Relaxed structures: Fd-3m ZnGa2O4(110) on Pnma CaZrO3(001)

1 cell of ZnGa2O4(110) on 1 of CaZrO3(001), with [1-10] along [100]; the film is strained by −2.0% and −3.9% in the plane and +2.8% along its normal. The learned potential PET-MAD placed the film on the substrate, for up to three pairs of terminations. DFT then relaxed up to 6 Å on each side of the interface, with the rest of the substrate held and the rest of the film rigid, and the same atoms of each slab alone.

The strained slab of Fd-3m ZnGa2O4(110) alone (28 Ga, 56 O and 14 Zn atoms), relaxed in r2SCAN+rVV10:
98
Lattice="5.7655 0 0 0 7.9986 0 0 0 35.84" pbc="T T F"
O 0.932 0.299 7.064
Ga 0.932 1.967 7.535
O 0.932 3.841 7.512
Zn 0.932 7.12 8.555
O 2.287 2.169 8.9
O 5.343 2.168 8.899
Ga 2.259 4.153 8.936
Ga 5.37 4.153 8.936
O 2.448 5.965 8.908
O 5.181 5.965 8.908
Zn 3.815 1.135 9.132
O 3.814 4.071 10.107
Ga 3.815 6.063 10.239
O 0.932 3.93 10.314
Ga 0.932 2.02 10.444
O 0.932 0.111 10.501
O 3.814 7.958 10.557
O 2.25 1.964 11.895
O 5.378 1.965 11.895
Zn 3.814 3.112 11.859
Zn 0.931 5.037 11.925
O 2.538 6.07 11.872
O 5.091 6.07 11.872
Ga 2.359 7.992 11.882
Ga 5.27 7.993 11.882
O 0.931 0.086 13.23
O 3.815 7.953 13.229
Ga 0.932 2.02 13.384
Ga 3.814 6.019 13.387
O 0.931 3.955 13.542
O 3.814 4.084 13.542
Zn 3.813 0.973 14.896
O 2.23 2.078 14.898
O 5.397 2.077 14.898
Ga 2.372 4.02 14.898
Ga 5.256 4.019 14.898
O 2.515 5.962 14.897
O 5.114 5.961 14.897
Zn 0.931 7.067 14.898
O 0.932 3.953 16.253
O 3.813 4.085 16.254
Ga 0.931 2.019 16.41
Ga 3.814 6.019 16.408
O 0.932 0.085 16.565
O 3.814 7.954 16.566
Ga 2.373 0.019 17.922
Ga 5.255 0.02 17.921
O 2.231 1.962 17.921
O 5.398 1.963 17.921
Zn 3.814 3.068 17.922
Zn 0.931 4.972 17.92
O 2.515 6.076 17.921
O 5.113 6.077 17.922
O 0.931 0.086 19.278
O 3.815 7.953 19.277
Ga 0.932 2.02 19.432
Ga 3.814 6.019 19.434
O 0.931 3.955 19.59
O 3.814 4.084 19.589
Zn 3.813 0.973 20.944
O 2.23 2.078 20.945
O 5.397 2.077 20.945
Ga 2.372 4.02 20.945
Ga 5.256 4.019 20.946
O 2.515 5.962 20.945
O 5.114 5.961 20.945
Zn 0.931 7.067 20.946
O 0.932 3.953 22.301
O 3.813 4.085 22.302
Ga 0.931 2.019 22.458
Ga 3.814 6.019 22.456
O 0.932 0.085 22.613
O 3.814 7.954 22.613
O 2.253 1.963 23.948
O 5.375 1.963 23.948
Zn 0.93 5.043 23.914
Zn 3.814 3.117 23.983
O 2.538 6.069 23.973
O 5.089 6.07 23.973
Ga 2.358 7.991 23.963
Ga 5.27 7.992 23.963
O 0.931 0.113 25.343
O 3.815 7.955 25.287
Ga 0.931 2.017 25.398
O 0.929 3.927 25.523
Ga 3.814 6.062 25.606
O 3.816 4.073 25.732
Zn 3.816 1.136 26.706
O 2.292 2.174 26.942
O 5.341 2.174 26.946
Ga 5.37 4.15 26.905
Ga 2.259 4.15 26.902
O 2.453 5.961 26.945
O 5.178 5.96 26.945
Zn 0.933 7.105 27.31
Ga 0.936 1.968 28.308
O 0.932 3.843 28.328
O 0.933 0.3 28.787
